Tetragonal CsKBrI from first principles

The formula and the starting structure were drawn at random, so another structure may well be more stable.

Structure relaxed by PBEsol in the program VASP. Also run on that structure: G0W0@PBE (ABINIT). Relaxed separately: the machine-learned potential PET-OMAD-S.

Computing times, on virtual CPUs of a shared Intel Xeon server
Method | k-points | One run
PBEsol (VASP) | 6×6×4 | not given
LAK (VASP) | 6×6×4 | not given
HSE06@PBE (GPAW) | 3×3×2 | 29 s on 2 CPUs
G0W0@PBE (ABINIT) | 3×3×2 | not given
PET-OMAD-S | n/a | under 1 s on 1 CPU
One run is the wall time to compute the 4-atom cell from scratch, at fixed geometry with those k-points, plus any analysis of its bands, orbitals and charges, which differs between methods.

The G0W0@PBE gap is rough, as its k-mesh is coarse. Spin-orbit coupling is left out of the properties listed below, though the crystal holds I. The formation energy's elemental references include the Br2 molecule and the I2 molecule.

data_CsKBrI
_symmetry_space_group_name_H-M 'P4mm'
_symmetry_Int_Tables_number 99
_cell_length_a 4.998
_cell_length_b 4.998
_cell_length_c 7.47
_cell_angle_alpha 90
_cell_angle_beta 90
_cell_angle_gamma 90
loop_
_atom_site_label
_atom_site_fract_x
_atom_site_fract_y
_atom_site_fract_z
K1 0 0 0.4622
Br1 0 0 0.022
I1 0.5 0.5 0.4921
Cs1 0.5 0.5 0.9905

Cs has 4 Br at 3.54 and 2 I at 3.72 to 3.75 Å; K has 2 Br at 3.29 to 4.18 and 4 I at 3.54 Å.

At 0 K, PBEsol finds a vibration that is very soft or unstable, though local-orbital PBEsol in the program CP2K finds no imaginary vibration at the zone centre.

Property | PBEsol | G0W0@PBE | PET-OMAD-S
Band gap (eV) | 3.92 | 6.16 | n/a
Formation energy (eV/atom) | −1.739 | n/a | −1.718
Volume per atom (Å³) | 46.65 | n/a | 46.18
Bulk modulus (GPa) | 10 | n/a | 10
Harmonic-mean electron mass (m_e) | 0.361 | n/a | n/a

In PBEsol the gap is nearly direct; the valence edge is mainly I p.